Relaxed surfaces of Pd6Hg2B (Fm-3m)

Miller indices refer to the conventional cell with roughly a = 8.3 Å. A slab's termination, or an adsorbate's site, needn't be the most stable one. Unless it was free, the lattice is the bulk crystal's, which may come from another functional.

A (111) slab with CH added as an adsorbate (B6CHHg12Pd36), relaxed in r2SCAN with the first 27 atoms held:
56
Lattice="0 10.0309 0 -8.6871 5.0155 0 0 0 21.412" pbc="T T F"
Hg 0 0 5.78
Hg -2.896 5.015 5.78
Hg -5.791 10.031 5.78
Pd -4.326 2.498 5.953
Pd -1.465 2.498 5.953
Pd -5.791 5.035 5.953
Pd 0 5.035 5.953
Pd -7.222 7.513 5.953
Pd -4.361 7.513 5.953
Pd -1.431 7.513 5.953
Pd -2.896 10.051 5.953
Pd -7.256 12.529 5.953
B -5.791 3.344 7.122
B 0 3.344 7.122
B -2.896 8.359 7.122
Pd 0 1.629 8.299
Hg -2.896 1.672 8.291
Pd -7.276 4.201 8.299
Pd -4.306 4.201 8.299
Pd -1.485 4.201 8.299
Pd -2.896 6.644 8.299
Hg -5.791 6.687 8.291
Hg 0 6.687 8.291
Pd -7.202 9.216 8.299
Pd -4.381 9.216 8.299
Pd -1.411 9.216 8.299
Pd -5.791 11.66 8.299
Pd -1.429 0.84 10.635
Hg -5.791 3.343 10.622
Hg 0.001 3.343 10.564
Pd -2.882 3.358 10.636
Pd -4.266 5.806 10.609
Pd -1.453 5.832 10.636
Pd -7.258 5.855 10.636
Pd -5.804 8.374 10.635
Hg -2.895 8.359 10.622
Pd 0 8.447 10.61
Pd -7.232 10.848 10.636
Pd -4.419 10.823 10.609
B -5.716 6.644 11.781
B -2.969 11.66 11.784
B -8.686 11.788 11.783
Pd -4.353 2.525 12.98
Pd -1.37 2.552 13.012
Pd -5.8 4.998 12.98
Pd -4.332 7.54 12.979
Pd -1.467 7.522 12.981
Pd -7.314 7.566 13.013
Pd -8.684 9.942 13.012
Pd -2.884 10.012 12.98
Pd -7.219 12.539 12.981
Hg -2.935 5.037 13.162
Hg -5.75 10.054 13.162
Hg -8.686 15 13.162
C -8.685 8.358 14.246
H -0.001 3.342 15.341

A (111) slab with CH added as an adsorbate (B6CHHg12Pd36), relaxed in r2SCAN with the first 27 atoms held:
56
Lattice="0 10.0309 0 -8.6871 5.0155 0 0 0 21.412" pbc="T T F"
Hg 0 0 5.78
Hg -2.896 5.015 5.78
Hg -5.791 10.031 5.78
Pd -4.326 2.498 5.953
Pd -1.465 2.498 5.953
Pd -5.791 5.035 5.953
Pd 0 5.035 5.953
Pd -7.222 7.513 5.953
Pd -4.361 7.513 5.953
Pd -1.431 7.513 5.953
Pd -2.896 10.051 5.953
Pd -7.256 12.529 5.953
B -5.791 3.344 7.122
B 0 3.344 7.122
B -2.896 8.359 7.122
Pd 0 1.629 8.299
Hg -2.896 1.672 8.291
Pd -7.276 4.201 8.299
Pd -4.306 4.201 8.299
Pd -1.485 4.201 8.299
Pd -2.896 6.644 8.299
Hg -5.791 6.687 8.291
Hg 0 6.687 8.291
Pd -7.202 9.216 8.299
Pd -4.381 9.216 8.299
Pd -1.411 9.216 8.299
Pd -5.791 11.66 8.299
Hg -5.791 3.368 10.633
Pd -2.881 3.38 10.615
Pd -7.287 5.824 10.609
Pd -4.296 5.825 10.609
Pd -1.471 5.821 10.615
Hg -8.666 8.347 10.633
Hg -2.917 8.347 10.632
Pd -5.791 8.413 10.609
Pd -0.015 8.395 10.615
Pd -1.424 10.836 10.615
Pd -7.2 10.862 10.615
Pd -4.382 10.862 10.615
B -5.792 6.687 11.676
B -2.896 1.672 11.819
B 0 6.687 11.819
Pd -1.387 2.492 12.964
Pd -4.36 2.569 12.964
Pd -1.508 7.507 12.964
Pd -8.643 9.986 12.964
Pd -2.94 9.986 12.964
Pd -7.222 12.6 12.964
Hg -2.815 4.969 13.137
Pd -5.791 5.067 13.12
Pd -7.194 7.498 13.12
Pd -4.388 7.498 13.12
Hg -0.079 9.985 13.138
Hg -5.791 10.124 13.137
C -5.791 6.688 14.287
H -5.793 6.686 15.383
